Relaxed point defects in TiGe2O6 (Pnnm)

Each is one defect in a periodic cell, named by the atoms that it adds and removes. Nearby atoms may have rearranged, and its site needn't be the most stable one. Unless it was free, the lattice is the bulk crystal's, which may come from another functional.

One O vacancy (Ge28O83Ti14, net moment 1.7 μB), relaxed in r2SCAN:
125
Lattice="8.9723 0 2.8871 -4.4862 0 8.6614 13.4585 -13.4625 0" pbc="T T T"
Ge 4.471 -4.465 0.003
O 12.586 -12.546 1.43
Ge 11.231 -11.196 1.419
O 9.841 -9.882 1.424
O 8.124 -8.164 1.429
O 12.616 -8.172 1.447
Ti 6.716 -6.747 1.405
O 5.335 -5.324 1.44
O 3.614 -3.595 1.445
Ge 2.245 -2.265 1.443
Ge 6.701 -2.306 1.435
O 0.916 -0.883 1.438
Ti 11.194 -6.759 1.47
O 5.406 -0.932 1.45
Ge 15.582 -11.303 1.602
Ti 17.947 -13.456 2.844
O 19.358 -12.047 2.869
O 12.104 -10.327 2.861
O 16.537 -10.337 2.907
Ge 8.983 -9.006 2.877
Ge 13.466 -9.001 2.904
Ge 17.942 -9.023 2.873
O 14.79 -7.668 2.889
O 10.316 -7.649 2.881
O 7.662 -5.809 2.867
O 12.127 -5.838 2.878
Ge 4.479 -4.468 2.888
Ge 8.989 -4.445 2.881
O 5.863 -3.155 2.886
O 10.349 -3.125 2.887
O 3.088 -1.399 2.88
O 7.579 -1.427 2.888
Ti -0.055 -0.058 2.942
Ti 8.914 -0.071 2.898
O 14.81 -12.088 2.991
O 12.537 -12.563 4.323
O 17.037 -12.543 4.348
Ge 11.224 -11.193 4.27
O 9.852 -9.875 4.311
O 8.144 -8.138 4.32
Ti 6.786 -6.677 4.267
O 5.355 -5.306 4.327
O 9.84 -5.302 4.33
O 3.619 -3.595 4.325
O 8.109 -3.582 4.326
Ge 2.247 -2.272 4.326
Ge 6.703 -2.302 4.334
O 0.894 -0.923 4.342
O 5.401 -0.921 4.32
Ge 15.706 -11.187 4.394
O 14.318 -9.882 4.361
O 12.607 -8.162 4.352
Ti 11.23 -6.72 4.366
O 10.323 -12.091 5.672
O 19.35 -12.053 5.737
Ti 4.484 -0.013 5.721
O 14.85 -12.042 5.812
O 7.621 -10.32 5.778
O 12.056 -10.346 5.762
O 16.565 -10.313 5.806
Ge 8.996 -8.988 5.758
Ge 13.447 -9.022 5.799
O 14.793 -7.651 5.815
O 5.915 -7.562 5.777
O 10.324 -7.65 5.772
O 3.182 -5.835 5.774
O 7.671 -5.798 5.776
O 12.142 -5.839 5.784
Ge 4.488 -4.464 5.774
Ge 8.98 -4.44 5.771
O 5.86 -3.151 5.78
O 1.38 -3.149 5.767
O 10.347 -3.127 5.771
O -1.403 -1.405 5.784
O 3.096 -1.426 5.766
O 7.564 -1.434 5.775
Ti 0 -0.002 5.826
Ge 11.096 -11.309 7.062
O 17.043 -12.575 7.212
O 12.542 -12.465 7.233
Ge 15.729 -11.212 7.244
O 9.897 -9.876 7.217
O 8.147 -8.157 7.211
Ti 6.8 -6.664 7.249
O 5.359 -5.306 7.223
O 9.833 -5.304 7.224
O 3.618 -3.6 7.217
O 8.107 -3.582 7.224
Ge 2.231 -2.292 7.206
Ge 6.713 -2.286 7.233
O 0.914 -0.927 7.213
O 5.382 -0.932 7.213
O 14.292 -9.907 7.277
O 12.583 -8.239 7.291
Ti 11.187 -6.719 7.254
O 7.612 -10.321 8.646
O 5.831 -7.644 8.629
Ti 4.441 -0.072 8.623
Ti 13.452 -13.452 8.673
O 14.89 -12.071 8.674
O 10.462 -11.925 8.662
Ge 8.979 -9.006 8.66
Ge 13.677 -8.822 8.668
O 10.288 -7.652 8.661
O 3.173 -5.838 8.66
O 7.661 -5.819 8.681
Ge 4.484 -4.465 8.662
Ge 8.974 -4.438 8.667
O 1.37 -3.159 8.655
O 5.858 -3.137 8.673
O -1.394 -1.402 8.665
O 3.083 -1.439 8.662
O 12.588 -8.238 10.045
O 17.085 -12.55 10.109
O 12.545 -12.453 10.094
Ge 15.74 -11.21 10.097
O 9.892 -9.877 10.103
O 14.302 -9.903 10.063
Ti 11.196 -6.713 10.099
O 5.352 -5.312 10.105
O 9.828 -5.314 10.104
O 3.621 -3.589 10.104
O 8.105 -3.587 10.11
Ge 6.728 -2.266 10.11
O 5.403 -0.886 10.112
